Relaxed structures from a DFT study of the Σ43 (335)[1-10] symmetric tilt grain boundary in rock-salt TiC

They can include metastable forms and reference structures, such as a clean host or a free molecule. Learned potentials proposed many of the starting structures, and made any amorphous part.

One form of the boundary (36 C and 36 Ti atoms), relaxed in r2SCAN:
72
Lattice="3.0601 0 0 -1.53 10.0331 0 0 0 24.2863" pbc="T T T"
C 0.765 2.928 0.16
Ti 0.765 6.654 0.513
C 2.295 0.352 0.796
Ti 2.295 4.095 1.126
C -0.765 7.798 1.49
Ti 0.765 1.512 1.743
C 0.765 5.24 2.202
Ti 0.765 8.964 2.427
C 2.295 2.705 2.853
Ti -0.765 6.417 3.171
C 0.765 0.097 3.363
Ti 0.765 3.896 3.698
C 0.765 7.633 4.22
Ti 2.295 1.223 4.276
C 2.295 4.99 4.872
Ti -0.765 8.792 5.027
C 0.765 1.23 5.773
Ti 0.765 6.23 5.784
C 2.295 4.499 6.204
Ti 2.295 0.377 6.895
C -0.765 7.42 6.985
Ti 0.765 2.921 7.302
C -0.765 8.818 7.279
Ti -0.765 5.422 8.143
C 2.295 1.798 8.319
Ti 0.765 7.96 8.712
C 0.765 4.31 8.962
Ti 0.765 0.637 9.448
C -0.765 6.87 9.678
Ti 2.295 3.154 10.024
C 0.765 9.44 10.264
Ti 0.765 5.695 10.7
C 0.765 1.985 10.977
Ti -0.765 8.276 11.306
C 2.295 4.546 11.663
Ti 2.295 0.818 11.989
C 0.765 7.105 12.303
Ti 0.765 3.379 12.656
C -0.765 9.681 12.939
Ti -0.765 5.939 13.269
C 2.295 2.235 13.633
Ti 0.765 8.521 13.886
C 0.765 4.793 14.345
Ti 0.765 1.069 14.57
C -0.765 7.328 14.996
Ti 2.295 3.616 15.314
C 0.765 9.937 15.506
Ti 0.765 6.138 15.841
C 0.765 2.4 16.363
Ti -0.765 8.81 16.419
C -0.765 5.043 17.015
Ti 2.295 1.241 17.17
Ti 0.765 3.803 17.928
C 0.765 8.803 17.916
C -0.765 5.534 18.348
Ti -0.765 9.656 19.038
C 2.295 2.613 19.128
C 2.295 1.216 19.422
Ti 0.765 7.112 19.445
Ti 2.295 4.611 20.286
C -0.765 8.235 20.462
Ti 0.765 2.073 20.856
C 0.765 5.723 21.105
Ti 0.765 9.396 21.591
C 2.295 3.163 21.821
Ti -0.765 6.879 22.167
C 0.765 0.593 22.407
Ti 0.765 4.338 22.843
C 0.765 8.048 23.12
Ti 2.295 1.758 23.449
C -0.765 5.487 23.806
Ti -0.765 9.215 24.132

One form of the boundary (36 C and 36 Ti atoms), relaxed in r2SCAN:
72
Lattice="3.0601 0 0 -1.53 10.0331 0 0 0 24.0968" pbc="T T T"
C 2.295 0.694 0.183
Ti 2.295 4.398 0.546
C -0.765 8.102 0.806
Ti 0.765 1.853 1.185
C 0.765 5.537 1.58
Ti 0.765 9.326 1.722
C 2.295 3.045 2.281
Ti -0.765 6.745 2.356
C 0.765 0.427 2.726
Ti 0.765 4.159 3.223
C 0.765 7.857 3.424
Ti 2.295 1.57 3.813
Ti -0.765 8.986 4.171
C -0.765 5.064 4.819
Ti 0.765 6.656 5.14
C 0.765 0.908 5.151
C 2.295 3.712 5.172
C -0.765 7.773 6.197
Ti 2.295 0.05 6.261
Ti 0.765 2.541 6.491
C -0.765 8.852 7.118
Ti -0.765 5.138 7.272
C 2.295 1.484 7.617
C 0.765 4.036 8.108
Ti 0.765 7.709 8.077
Ti 0.765 0.242 8.704
C -0.765 6.514 8.911
Ti 2.295 2.833 9.225
C 0.765 9.113 9.641
Ti 0.765 5.384 9.932
C 0.765 1.687 10.235
Ti -0.765 7.935 10.65
C 2.295 4.24 10.895
Ti 2.295 0.496 11.23
C 0.765 6.775 11.599
Ti 0.765 3.076 11.844
C -0.765 9.339 12.231
Ti -0.765 5.635 12.594
C 2.295 1.931 12.854
Ti 0.765 8.18 13.233
C 0.765 4.497 13.628
Ti 0.765 0.707 13.771
C -0.765 6.988 14.33
Ti 2.295 3.288 14.405
C 0.765 9.606 14.774
Ti 0.765 5.874 15.272
C 0.765 2.176 15.472
Ti -0.765 8.463 15.862
Ti 2.295 1.047 16.219
C 2.295 4.969 16.868
Ti 0.765 3.377 17.188
C -0.765 6.321 17.22
C 0.765 9.125 17.199
C 2.295 2.26 18.245
Ti -0.765 9.983 18.309
Ti 0.765 7.492 18.54
C 2.295 1.181 19.166
Ti 2.295 4.895 19.32
C -0.765 8.549 19.665
Ti 0.765 2.324 20.125
C 0.765 5.997 20.157
Ti 0.765 9.791 20.753
C 2.295 3.519 20.96
Ti -0.765 7.2 21.273
C 0.765 0.92 21.689
Ti 0.765 4.649 21.98
C 0.765 8.346 22.283
Ti 2.295 2.098 22.698
C -0.765 5.793 22.944
Ti -0.765 9.537 23.278
C 0.765 3.259 23.648
Ti 0.765 6.957 23.892

One form of the boundary (36 C and 36 Ti atoms), relaxed in r2SCAN:
72
Lattice="3.0601 0 0 -1.53 10.0331 0 0 0 24.2865" pbc="T T T"
C 2.295 2.928 0.211
Ti -0.765 6.654 0.564
C 0.765 0.352 0.848
Ti 0.765 4.094 1.177
C 0.765 7.798 1.541
Ti 2.295 1.512 1.795
C -0.765 5.24 2.253
Ti -0.765 8.964 2.478
C 0.765 2.705 2.904
Ti 0.765 6.417 3.223
C 2.295 0.097 3.415
Ti 2.295 3.895 3.75
Ti 0.765 1.223 4.328
C -0.765 7.633 4.272
C 0.765 4.99 4.923
Ti 0.765 8.792 5.078
C 2.295 1.23 5.825
Ti -0.765 6.23 5.836
C 0.765 4.499 6.256
Ti 0.765 0.377 6.946
C 0.765 7.42 7.037
C 0.765 8.817 7.33
Ti 2.295 2.921 7.354
Ti 0.765 5.422 8.194
C 0.765 1.798 8.37
Ti -0.765 7.96 8.764
C 2.295 4.31 9.013
Ti 2.295 0.638 9.5
C 0.765 6.87 9.729
Ti 0.765 3.154 10.076
C -0.765 9.44 10.316
Ti -0.765 5.695 10.751
C 2.295 1.985 11.029
Ti 0.765 8.276 11.357
C 0.765 4.546 11.714
Ti 0.765 0.818 12.041
C -0.765 7.105 12.355
Ti 2.295 3.379 12.708
C 0.765 9.681 12.991
Ti 0.765 5.939 13.32
C 0.765 2.235 13.685
Ti -0.765 8.521 13.938
C 2.295 4.793 14.397
Ti 2.295 1.069 14.621
C 0.765 7.328 15.048
Ti 0.765 3.616 15.366
C -0.765 9.937 15.558
Ti -0.765 6.138 15.893
C 2.295 2.4 16.415
Ti 0.765 8.81 16.471
C 0.765 5.043 17.067
Ti 0.765 1.241 17.222
Ti 2.295 3.803 17.979
C -0.765 8.803 17.968
C 0.765 5.534 18.399
Ti 0.765 9.656 19.089
C 0.765 2.613 19.18
C 0.765 1.216 19.473
Ti -0.765 7.112 19.497
Ti 0.765 4.611 20.338
C 0.765 8.235 20.513
Ti 2.295 2.073 20.907
C -0.765 5.723 21.157
Ti -0.765 9.395 21.643
C 0.765 3.163 21.872
Ti 0.765 6.879 22.219
C 2.295 0.593 22.459
Ti 2.295 4.338 22.895
C -0.765 8.048 23.172
Ti 0.765 1.757 23.501
C 0.765 5.487 23.857
Ti 0.765 9.215 24.184

One form of the boundary (36 C and 36 Ti atoms), relaxed in r2SCAN:
72
Lattice="3.0601 0 0 -1.53 10.0331 0 0 0 24.2171" pbc="T T T"
C 2.295 2.455 0.151
Ti -0.765 6.189 0.52
C -0.765 9.913 0.832
Ti 0.765 3.631 1.131
C 0.765 7.347 1.533
Ti 2.295 1.038 1.736
C 2.295 4.767 2.184
Ti -0.765 8.513 2.554
C 0.765 2.216 2.779
Ti 0.765 5.995 3.146
C 0.765 9.661 3.503
Ti 2.295 3.348 3.73
C -0.765 7.16 4.207
Ti 0.765 0.842 4.257
C 0.765 4.447 4.826
C 2.295 1.636 5.569
Ti -0.765 5.636 5.569
Ti 0.765 8.173 5.569
C 0.765 4.447 6.311
Ti 0.765 0.842 6.88
C -0.765 7.16 6.93
Ti 2.295 3.348 7.407
C 0.765 9.661 7.634
Ti 0.765 5.995 7.991
C 0.765 2.216 8.358
Ti -0.765 8.513 8.583
C 2.295 4.767 8.954
Ti 2.295 1.038 9.401
C 0.765 7.347 9.604
Ti 0.765 3.631 10.006
C -0.765 9.913 10.305
Ti -0.765 6.189 10.617
C 2.295 2.455 10.986
Ti 0.765 8.743 11.258
C 0.765 5.017 11.623
Ti 0.765 1.29 11.988
C -0.765 7.578 12.26
Ti 2.295 3.844 12.629
C 2.295 0.12 12.941
Ti 0.765 6.402 13.239
C 0.765 2.686 13.641
Ti -0.765 8.995 13.845
C -0.765 5.266 14.292
Ti 2.295 1.52 14.662
C 0.765 7.818 14.887
Ti 0.765 4.038 15.255
C 0.765 0.372 15.612
Ti -0.765 6.685 15.839
C 2.295 2.873 16.316
Ti 0.765 9.191 16.366
C 0.765 5.586 16.935
Ti 0.765 1.86 17.677
Ti 2.295 4.397 17.677
C -0.765 8.397 17.677
C 0.765 5.586 18.42
C 2.295 2.873 19.038
Ti 0.765 9.191 18.988
Ti -0.765 6.685 19.516
C 0.765 0.372 19.742
Ti 0.765 4.038 20.1
C 0.765 7.818 20.467
Ti 2.295 1.52 20.692
C -0.765 5.266 21.062
Ti -0.765 8.995 21.51
C 0.765 2.686 21.713
Ti 0.765 6.402 22.115
C 2.295 0.12 22.413
Ti 2.295 3.844 22.725
C -0.765 7.578 23.094
Ti 0.765 1.29 23.366
C 0.765 5.017 23.731
Ti 0.765 8.743 24.097

The cleaved cell (36 C and 36 Ti atoms, net moment 2.9 μB), relaxed in r2SCAN:
72
Lattice="3.0601 0 0 -1.53 10.0331 0 0 0 37.2863" pbc="T T F"
C -0.763 5.345 6.824
Ti 0.767 6.88 7.027
C 2.297 4.125 7.26
Ti 2.297 0.194 7.825
C -0.763 8.129 7.832
Ti 0.767 2.955 8.39
C -0.763 9.235 8.741
Ti -0.763 5.486 9.107
C 2.297 1.711 9.185
Ti 0.767 8.028 9.755
C 0.767 4.305 9.933
Ti 0.767 0.558 10.365
C -0.763 6.871 10.662
Ti 2.297 3.135 11.015
C 0.767 9.442 11.316
Ti 0.767 5.703 11.673
C 0.767 1.985 11.951
Ti -0.763 8.275 12.331
C 2.297 4.532 12.638
Ti 2.297 0.818 12.958
C 0.767 7.099 13.303
Ti 0.767 3.374 13.632
C -0.763 9.68 13.938
Ti -0.763 5.928 14.254
C 2.297 2.233 14.619
Ti 0.767 8.519 14.887
C 0.767 4.788 15.331
Ti 0.767 1.07 15.556
C -0.763 7.322 15.99
Ti 2.297 3.613 16.303
C 0.767 9.936 16.498
Ti 0.767 6.131 16.83
C 0.767 2.399 17.351
Ti -0.763 8.809 17.411
C -0.763 5.037 18.004
Ti 2.297 1.24 18.162
Ti 0.767 3.797 18.921
C 0.767 8.8 18.903
C -0.763 5.527 19.336
Ti -0.763 9.649 20.026
C 2.297 2.602 20.117
C 2.297 1.207 20.419
Ti 0.767 7.108 20.444
Ti 2.297 4.607 21.282
C -0.763 8.237 21.449
Ti 0.767 2.065 21.853
C 0.767 5.724 22.088
Ti 0.767 9.41 22.579
C 2.297 3.157 22.811
Ti -0.763 6.887 23.146
C 0.767 0.592 23.415
Ti 0.767 4.329 23.826
C 0.767 8.065 24.11
Ti 2.297 1.754 24.449
C -0.763 5.491 24.769
Ti -0.763 9.231 25.12
C 0.767 2.908 25.435
Ti 0.767 6.664 25.72
C 2.297 0.356 26.147
Ti 2.297 4.085 26.362
C -0.763 7.823 26.769
Ti 0.767 1.52 27.052
C 0.767 5.244 27.418
Ti 0.767 8.979 27.717
C 2.297 2.741 28.119
Ti -0.763 6.433 28.254
C 0.767 0.051 28.925
Ti 0.767 3.864 28.876
C 0.767 7.444 29.442
Ti 2.297 1.312 29.689
Ti -0.763 8.439 30.263
C 0.767 0.357 30.463

The cleaved cell (36 C and 36 Ti atoms, net moment 3.6 μB), relaxed in r2SCAN:
72
Lattice="3.0601 0 0 -1.53 10.0331 0 0 0 37.2863" pbc="T T F"
Ti 0.764 2.859 6.676
Ti -0.767 5.457 7.28
C 2.294 1.772 7.426
Ti 0.763 8.06 7.963
C 0.763 4.354 8.091
Ti 0.763 0.689 8.572
C -0.767 6.932 8.73
Ti 2.294 3.2 9.212
C 0.763 9.48 9.385
Ti 0.763 5.73 9.836
C 0.763 2.02 10.121
Ti -0.767 8.323 10.487
C 2.293 4.593 10.792
Ti 2.293 0.879 11.146
C 0.763 7.156 11.433
Ti 0.763 3.433 11.807
C -0.767 9.726 12.075
Ti -0.767 5.984 12.399
C 2.293 2.28 12.775
Ti 0.763 8.564 13.033
C 0.763 4.838 13.479
Ti 0.763 1.116 13.715
C -0.767 7.375 14.131
Ti 2.293 3.666 14.451
C 0.763 9.983 14.647
Ti 0.763 6.185 14.969
C 0.763 2.451 15.504
Ti -0.767 8.853 15.556
C -0.767 5.098 16.153
Ti 2.293 1.292 16.307
Ti 0.762 3.858 17.062
C 0.763 8.862 17.053
C -0.768 5.59 17.486
Ti -0.768 9.703 18.177
C 2.292 2.664 18.269
C 2.293 1.27 18.556
Ti 0.762 7.154 18.585
Ti 2.291 4.654 19.427
C -0.768 8.286 19.604
Ti 0.762 2.112 20.007
C 0.762 5.768 20.242
Ti 0.762 9.443 20.732
C 2.292 3.206 20.957
Ti -0.769 6.93 21.301
C 0.762 0.641 21.56
Ti 0.761 4.381 21.982
C 0.762 8.106 22.264
Ti 2.292 1.793 22.609
C -0.768 5.537 22.929
Ti -0.766 9.272 23.288
C 0.761 2.962 23.577
Ti 0.762 6.715 23.904
C 2.291 0.396 24.261
Ti 2.289 4.123 24.529
C -0.766 7.863 24.934
Ti 0.76 1.551 25.244
C 0.764 5.311 25.576
Ti 0.765 9.069 25.901
C 2.288 2.727 26.207
Ti -0.761 6.498 26.463
C 0.76 0.184 26.931
Ti 0.755 3.895 27.045
C 0.767 7.585 27.615
Ti 2.274 1.371 27.973
C 2.29 4.73 28.53
Ti -0.769 8.756 28.461
C 2.277 3.406 28.619
Ti 0.773 6.248 29.161
C 0.691 0.783 29.514
C -0.835 7.213 30.238
Ti 2.18 0.11 30.561
C -0.197 8.279 30.61
